Relaxed crystal structures

SrMn3O4 (P4/mmm), relaxed in r2SCAN+U:
{"group": "P4/mmm", "cell": {"a": 5.808, "c": 3.479}, "sites": [["Sr", "1a", 0, 0, 0], ["Mn", "1d", 0.5, 0.5, 0.5], ["Mn", "2e", 0, 0.5, 0.5], ["O", "4k", 0.2459, 0.2459, 0.5]]}

SrMn3O4 (P3121), relaxed in r2SCAN+U:
{"group": "P3_121", "cell": {"a": 5.472, "c": 13.074}, "sites": [["Sr", "3a", 0.3969, 0, "1/3"], ["Mn", "3b", 0.2925, 0, "5/6"], ["Mn", "6c", 0.3352, 0.9459, 0.0856], ["O", "6c", 0.0372, 0.5548, 0.0482], ["O", "6c", 0.3664, 0.2755, 0.1595]]}

SrMn3O4 (C2/c), relaxed in r2SCAN+U:
{"group": "C2/c", "cell": {"a": 9.086, "b": 9.1, "c": 21.725, "beta": 98.65}, "sites": [["Sr", "8f", 0.8269, 0.0243, 0.4351], ["Sr", "8f", 0.0767, 0.274, 0.4346], ["Mn", "8f", 0.8979, 0.9101, 0.3061], ["Mn", "8f", 0.6402, 0.1563, 0.3113], ["Mn", "8f", 0.1509, 0.1602, 0.3051], ["Mn", "8f", 0.8935, 0.4065, 0.3101], ["Mn", "8f", 0.1851, 0.9131, 0.4219], ["Mn", "8f", 0.435, 0.1628, 0.4224], ["O", "4e", 0, 0.7789, 0.25], ["O", "4e", 0, 0.2879, 0.25], ["O", "8f", 0.7428, 0.0335, 0.2508], ["O", "8f", 0.0354, 0.0428, 0.3642], ["O", "8f", 0.2849, 0.2926, 0.3652], ["O", "8f", 0.7991, 0.2752, 0.3716], ["O", "8f", 0.0493, 0.5244, 0.3727], ["O", "8f", 0.04, 0.8278, 0.4773], ["O", "8f", 0.2895, 0.0776, 0.4774]]}

SrMn3O4 (Cm), relaxed in r2SCAN+U:
{"group": "Cm", "cell": {"a": 22.215, "b": 3.264, "c": 6.187, "beta": 101.28}, "sites": [["Sr", "2a", 0.4333, 0, 0.463], ["Sr", "2a", 0.7977, 0, 0.6879], ["Mn", "2a", 0.9331, 0, 0.9491], ["Mn", "2a", 0.0559, 0, 0.0352], ["Mn", "2a", 0.0611, 0, 0.5358], ["Mn", "2a", 0.6734, 0, 0.3569], ["Mn", "2a", 0.6761, 0, 0.8758], ["Mn", "2a", 0.2925, 0, 0.2035], ["O", "2a", 0.3822, 0, 0.8245], ["O", "2a", 0.9936, 0, 0.2484], ["O", "2a", -0.0029, 0, 0.7353], ["O", "2a", 0.6126, 0, 0.0694], ["O", "2a", 0.6166, 0, 0.5785], ["O", "2a", 0.2306, 0, 0.416], ["O", "2a", 0.2357, 0, 0.9004], ["O", "2a", 0.8454, 0, 0.3304]]}

SrMnO2 (Pnma), relaxed in r2SCAN+U:
{"group": "Pnma", "cell": {"a": 5.811, "b": 3.402, "c": 11.201}, "sites": [["Sr", "4c", 0.1047, 0.75, 0.3586], ["Mn", "4c", 0.5989, 0.25, 0.3909], ["O", "4c", 0.86, 0.25, 0.2501], ["O", "4c", 0.723, 0.75, 0.482]]}

SrMn3O4 (P21), relaxed in r2SCAN+U:
{"group": "P2_1", "cell": {"a": 3.337, "b": 5.592, "c": 10.997, "beta": 94.63}, "sites": [["Sr", "2a", 0.0228, 0, 0.117], ["Mn", "2a", 0.0284, 0.6822, 0.3657], ["Mn", "2a", 0.3513, 0.1796, 0.3956], ["Mn", "2a", 0.4463, 0.9969, 0.8588], ["O", "2a", 0.0872, 0.3921, 0.2353], ["O", "2a", 0.1705, 0.8817, 0.5255], ["O", "2a", 0.4727, 0.3736, 0.7136], ["O", "2a", 0.4981, 0.2443, 0.9963]]}

SrMn7O8 (P21), relaxed in r2SCAN+U:
{"group": "P2_1", "cell": {"a": 3.301, "b": 5.548, "c": 24.249, "beta": 92.84}, "sites": [["Sr", "2a", 0.0131, 0, 0.0389], ["Mn", "2a", 0.0453, 0.8241, 0.1647], ["Mn", "2a", 0.1161, 0.3215, 0.2355], ["Mn", "2a", 0.1855, 0.8206, 0.4019], ["Mn", "2a", 0.2499, 0.3214, 0.478], ["Mn", "2a", 0.3161, 0.8213, 0.6427], ["Mn", "2a", 0.3773, 0.3172, 0.7175], ["Mn", "2a", 0.4535, 0.9635, 0.8938], ["O", "2a", 0.0661, 0.444, 0.1567], ["O", "2a", 0.1071, 0.9508, 0.2422], ["O", "2a", 0.1996, 0.4498, 0.3985], ["O", "2a", 0.2345, 0.9506, 0.4811], ["O", "2a", 0.3302, 0.4504, 0.6388], ["O", "2a", 0.368, 0.9479, 0.7223], ["O", "2a", 0.4682, 0.3526, 0.8866], ["O", "2a", 0.4883, 0.8316, 0.9695]]}

SrMn3O4 (Pnma), relaxed in r2SCAN+U:
{"group": "Pnma", "cell": {"a": 5.634, "b": 3.288, "c": 21.381}, "sites": [["Sr", "4c", 0.7589, 0.75, 0.308], ["Mn", "4c", 0.2527, 0.25, 0.3253], ["Mn", "4c", 0.0749, 0.75, 0.4413], ["Mn", "4c", 0.5859, 0.25, 0.4424], ["O", "4c", 0.0111, 0.25, 0.25], ["O", "4c", 0.3857, 0.75, 0.3768], ["O", "4c", 0.9144, 0.25, 0.3894], ["O", "4c", 0.263, 0.25, 0.4996]]}

SrMn3O4 (Cm), relaxed in r2SCAN+U:
{"group": "Cm", "cell": {"a": 107.475, "b": 3.314, "c": 6.156, "beta": 88.93}, "sites": [["Sr", "2a", 0.7511, 0, 0.4], ["Sr", "2a", 0.2785, 0, 0.0704], ["Sr", "2a", 0.3035, 0, 0.5654], ["Sr", "2a", 0.8319, 0, 0.8499], ["Sr", "2a", 0.8562, 0, 0.341], ["Sr", "2a", 0.3848, 0, 0.0426], ["Sr", "2a", 0.409, 0, 0.5356], ["Sr", "2a", 0.9377, 0, 0.8133], ["Sr", "2a", 0.9617, 0, 0.3052], ["Sr", "2a", 0.4904, 0, 0.0203], ["Mn", "2a", 0.0154, 0, 0.991], ["Mn", "2a", 0.015, 0, 0.4965], ["Mn", "2a", 0.5385, 0, 0.2382], ["Mn", "2a", 0.5387, 0, 0.7351], ["Mn", "2a", 0.0621, 0, 0.9794], ["Mn", "2a", 0.0621, 0, 0.4784], ["Mn", "2a", 0.5855, 0, 0.2212], ["Mn", "2a", 0.5855, 0, 0.7212], ["Mn", "2a", 0.109, 0, 0.9634], ["Mn", "2a", 0.109, 0, 0.4635], ["Mn", "2a", 0.6324, 0, 0.2056], ["Mn", "2a", 0.6325, 0, 0.7058], ["Mn", "2a", 0.1559, 0, 0.9481], ["Mn", "2a", 0.1559, 0, 0.4479], ["Mn", "2a", 0.6794, 0, 0.1909], ["Mn", "2a", 0.6793, 0, 0.6896], ["Mn", "2a", 0.2026, 0, 0.9314], ["Mn", "2a", 0.203, 0, 0.4337], ["Mn", "2a", 0.7259, 0, 0.1691], ["Mn", "2a", 0.7266, 0, 0.6804], ["Mn", "2a", 0.2499, 0, 0.9217], ["Mn", "2a", 0.7783, 0, 0.5555], ["Mn", "2a", 0.8044, 0, 0.0494], ["Mn", "2a", 0.3307, 0, 0.3647], ["Mn", "2a", 0.3575, 0, 0.8545], ["Mn", "2a", 0.8835, 0, 0.5291], ["Mn", "2a", 0.9104, 0, 0.0218], ["Mn", "2a", 0.4362, 0, 0.3264], ["Mn", "2a", 0.4633, 0, 0.8147], ["Mn", "2a", 0.9887, 0, 0.5094], ["O", "2a", 0.0026, 0, 0.2446], ["O", "2a", 0.0019, 0, 0.7542], ["O", "2a", 0.5263, 0, 0.9898], ["O", "2a", 0.5262, 0, 0.4917], ["O", "2a", 0.0497, 0, 0.2329], ["O", "2a", 0.0498, 0, 0.733], ["O", "2a", 0.5732, 0, 0.9753], ["O", "2a", 0.5732, 0, 0.4751], ["O", "2a", 0.0967, 0, 0.2175], ["O", "2a", 0.0967, 0, 0.7174], ["O", "2a", 0.6201, 0, 0.9597], ["O", "2a", 0.6201, 0, 0.4598], ["O", "2a", 0.1436, 0, 0.2018], ["O", "2a", 0.1436, 0, 0.7023], ["O", "2a", 0.6671, 0, 0.9448], ["O", "2a", 0.667, 0, 0.4438], ["O", "2a", 0.1906, 0, 0.1886], ["O", "2a", 0.1904, 0, 0.6845], ["O", "2a", 0.7137, 0, 0.9242], ["O", "2a", 0.7142, 0, 0.4329], ["O", "2a", 0.2373, 0, 0.1817], ["O", "2a", 0.2385, 0, 0.6606], ["O", "2a", 0.7605, 0, 0.0066], ["O", "2a", 0.2682, 0, 0.4692], ["O", "2a", 0.7919, 0, 0.3042], ["O", "2a", 0.7902, 0, 0.8074], ["O", "2a", 0.3142, 0, 0.9465], ["O", "2a", 0.8208, 0, 0.4658], ["O", "2a", 0.3432, 0, 0.1088], ["O", "2a", 0.3448, 0, 0.6088], ["O", "2a", 0.8672, 0, 0.9526], ["O", "2a", 0.3736, 0, 0.4333], ["O", "2a", 0.8976, 0, 0.2753], ["O", "2a", 0.896, 0, 0.7762], ["O", "2a", 0.42, 0, 0.9167], ["O", "2a", 0.9264, 0, 0.4293], ["O", "2a", 0.4489, 0, 0.0718], ["O", "2a", 0.4503, 0, 0.5725], ["O", "2a", 0.973, 0, 0.9159], ["O", "2a", 0.4788, 0, 0.4089]]}

SrMn3O4 (C2/m), relaxed in r2SCAN+U:
{"group": "C2/m", "cell": {"a": 13.79, "b": 3.272, "c": 11.102, "beta": 127.84}, "sites": [["Sr", "4i", 0.3363, 0, 0.4443], ["Mn", "4i", 0.0741, 0, 0.7315], ["Mn", "4i", 0.1823, 0, 0.0597], ["Mn", "4i", 0.4334, 0, 0.8189], ["O", "2a", 0, 0, 0], ["O", "2c", 0, 0, 0.5], ["O", "4i", 0.1143, 0, 0.3436], ["O", "4i", 0.2574, 0, 0.78], ["O", "4i", 0.3738, 0, 0.1209]]}
